Relaxed structures: BaFeS2O8

One point defect at a time was put into BaFeS2O8: O vacancy (3-fold site); O interstitial; Fe interstitial. The perfect cell has 36 atoms. Its lattice was held, and the atoms relaxed.

BaFeS2O8 (P-3), spin-polarized, relaxed in r2SCAN:
{"group": "P-3", "cell": {"a": 5.059, "c": 7.434}, "sites": [["Ba", "1a", 0, 0, 0], ["Fe", "1b", 0, 0, 0.5], ["O", "2d", "1/3", "2/3", 0.937], ["O", "6g", 0.0947, 0.7333, 0.676], ["S", "2d", "1/3", "2/3", 0.7374]]}

BaFeS2O8 (P-3), spin-polarized, relaxed in PBEsol:
{"group": "P-3", "cell": {"a": 5.06, "c": 7.388}, "sites": [["Ba", "1a", 0, 0, 0], ["Fe", "1b", 0, 0, 0.5], ["O", "2d", "1/3", "2/3", 0.0579], ["O", "6g", 0.1009, 0.3562, 0.3217], ["S", "2d", "1/3", "2/3", 0.2597]]}

BaFeS2O8 (P-3), spin-polarized, relaxed in HSE06:
{"group": "P-3", "cell": {"a": 5.126, "c": 7.5}, "sites": [["Ba", "1a", 0, 0, 0], ["Fe", "1b", 0, 0, 0.5], ["O", "2d", "1/3", "2/3", 0.0635], ["O", "6g", 0.1161, 0.3605, 0.3211], ["S", "2d", "1/3", "2/3", 0.2603]]}

A neutral O vacancy (3-fold site) in BaFeS2O8 (P-3), 36-atom cell, spin-polarized, relaxed in r2SCAN:
35
Lattice="-7.5892 4.3816 0 -7.5892 -4.3816 0 5.0594 0 7.4342" pbc="T T T"
Ba -5.116 -0.02 0.026
Ba -10.069 -0.06 0.055
O -2.476 -1.442 0.438
O -5.091 2.916 0.423
O -7.73 -1.809 0.722
S -2.501 -1.351 1.914
S -5.101 2.983 1.908
S -7.614 -1.64 2.227
O -1.138 -0.901 2.342
O -3.496 -0.334 2.314
O -6.031 4.08 2.299
O -11.318 -1.088 2.359
O -6.196 -1.083 2.417
O -5.565 1.69 2.433
O -8.551 -0.458 2.513
O -10.414 1.706 2.46
Fe -10.077 0.02 3.713
Fe -5.109 0.01 3.695
Fe 0.038 0.022 3.698
O -4.12 -3.977 4.945
O 1.155 1.179 4.916
O -4.611 -1.597 5.043
O 0.478 -1.58 5.036
O -1.589 0.365 4.98
O -3.911 1.117 4.974
O -2.107 2.747 5.039
O -6.616 0.41 5.12
O -8.926 1.178 5.078
S -5.064 -2.942 5.433
S -2.54 1.396 5.451
S -7.55 1.48 5.536
O -5.118 -3.016 6.908
O -2.553 1.342 6.937
O -7.56 1.521 7.019
Ba -10.088 -0.041 7.331

A neutral O vacancy (3-fold site) in BaFeS2O8 (P-3), 36-atom cell, spin-polarized, relaxed in PBEsol:
35
Lattice="-7.5893 4.3817 0 -7.5893 -4.3817 0 5.0596 0 7.388" pbc="T T T"
Ba -10.068 -0.057 0.05
Ba -5.106 -0.015 0.017
O -2.476 -1.447 0.403
O -5.093 2.909 0.394
O -7.735 -1.864 0.726
S -2.5 -1.354 1.885
S -5.098 2.989 1.886
S -7.615 -1.672 2.231
O -11.314 -1.036 2.328
O -1.151 -0.842 2.311
O -3.545 -0.373 2.287
O -6.061 4.072 2.271
O -6.204 -1.063 2.402
O -10.36 1.681 2.435
O -5.524 1.679 2.426
O -8.586 -0.498 2.499
Fe -10.07 0.025 3.691
Fe -5.114 0.008 3.666
Fe 0.033 0.051 3.661
O -4.092 -3.952 4.917
O -3.908 1.087 4.942
O 1.155 1.165 4.896
O -4.635 -1.568 5.024
O 0.431 -1.56 4.992
O -1.556 0.378 4.961
O -2.13 2.765 5.015
O -6.579 0.432 5.092
O -8.926 1.126 5.062
S -5.062 -2.932 5.413
S -2.538 1.396 5.427
S -7.55 1.485 5.506
O -5.112 -3.012 6.895
O -2.556 1.338 6.921
O -7.553 1.534 6.997
Ba -10.085 -0.054 7.285

A neutral O vacancy (3-fold site) in BaFeS2O8 (P-3), 36-atom cell, spin-polarized, relaxed in HSE06:
35
Lattice="-7.6888 4.4391 0 -7.6888 -4.4391 0 5.1259 0 7.4997" pbc="T T T"
Ba -10.177 -0.066 0.049
Ba -5.172 -0.016 0.033
O -5.171 2.955 0.434
O -2.494 -1.469 0.46
O -7.83 -1.872 0.751
S -2.527 -1.361 1.927
S -5.166 3.044 1.909
S -7.714 -1.637 2.239
O -11.517 -0.957 2.334
O -1.21 -0.802 2.346
O -3.59 -0.418 2.31
O -6.176 4.059 2.298
O -6.346 -0.974 2.394
O -8.725 -0.519 2.491
O -5.505 1.734 2.462
O -10.438 1.755 2.499
Fe -10.204 0.016 3.745
Fe -5.175 0.007 3.723
Fe 0.038 -0.028 3.746
O 1.226 1.104 4.939
O -4.118 -3.954 5.01
O -3.9 1.035 5.023
O -4.765 -1.624 5.089
O 0.378 -1.62 5.098
O -1.549 0.447 5.05
O -2.226 2.776 5.105
O -6.64 0.487 5.196
O -8.988 1.073 5.161
S -5.132 -2.988 5.476
S -2.565 1.405 5.512
S -7.645 1.48 5.61
O -5.2 -3.06 6.944
O -2.587 1.344 6.99
O -7.653 1.539 7.083
Ba -10.234 -0.039 7.399

A neutral Fe interstitial in BaFeS2O8 (P-3), 36-atom cell, spin-polarized, relaxed in r2SCAN:
37
Lattice="-7.5892 4.3816 0 -7.5892 -4.3816 0 5.0594 0 7.4342" pbc="T T T"
Ba -10.256 -0.222 0.038
Ba -5.152 0.008 0.063
Ba -7.611 4.227 0.1
O -7.74 -1.523 0.418
O -2.683 -1.738 0.545
O -5.142 2.882 0.598
S -7.696 -1.528 1.9
S -2.65 -1.43 1.981
S -5.134 2.893 2.087
O -6.313 -1.22 2.334
O -3.6 -0.328 2.287
O -8.125 -2.844 2.382
O -1.281 -1.002 2.351
O -8.624 -0.458 2.358
O -3.747 3.145 2.519
O -6.033 3.982 2.526
O -5.622 1.58 2.556
O -3.052 -2.619 2.768
Fe -5.203 -0.109 3.733
Fe -10.007 -0.232 3.812
Fe -0.045 -0.042 3.809
O -8.392 1.697 4.342
Fe -2.728 -1.937 4.88
O -1.968 2.363 4.863
O -4.87 -1.643 5.033
O -1.863 -0.056 5.078
O -4.022 1.052 5.063
O 0.63 1.384 5.095
O -6.523 0.499 5.229
O -2.98 -3.721 5.332
S -5.431 -3.121 5.335
O 0.948 -1.409 5.295
S -7.382 1.688 5.412
S -2.623 1.22 5.475
O -0.365 -2.784 6.772
O 2.278 1.232 6.852
O -2.565 1.314 6.947

A neutral Fe interstitial in BaFeS2O8 (P-3), 36-atom cell, spin-polarized, relaxed in PBEsol:
37
Lattice="-7.5893 4.3817 0 -7.5893 -4.3817 0 5.0596 0 7.388" pbc="T T T"
Ba -10.227 -0.213 0.042
Ba -5.205 0.002 0.07
Ba -7.542 4.22 0.175
O -2.629 -1.641 0.429
O -7.698 -1.482 0.426
O -5.124 2.96 0.618
S -7.68 -1.499 1.914
S -2.625 -1.408 1.885
S -5.116 2.935 2.113
O -3.601 -0.325 2.234
O -1.264 -1.042 2.341
O -8.072 -2.85 2.371
O -6.302 -1.154 2.375
O -8.653 -0.465 2.366
O -11.323 -1.13 2.549
O -3.082 -2.666 2.575
O -5.559 1.594 2.556
O -6.06 3.992 2.582
Fe -5.102 -0.125 3.728
Fe -10.048 -0.075 3.801
Fe -0.02 0.076 3.826
O -8.506 1.521 4.352
Fe -2.86 -2.149 4.631
O -2.017 2.333 4.657
O -4.801 -1.707 5.001
O -1.82 -0.088 5.002
O -4.012 0.968 5.083
O 0.808 -1.414 5.175
O -6.498 0.49 5.17
O 0.599 1.455 5.169
O -3.103 -3.864 5.409
S -5.463 -3.142 5.43
S -2.574 1.198 5.381
S -7.428 1.635 5.371
O -0.342 -2.826 6.764
O 2.233 1.329 6.946
O -2.45 1.376 6.854
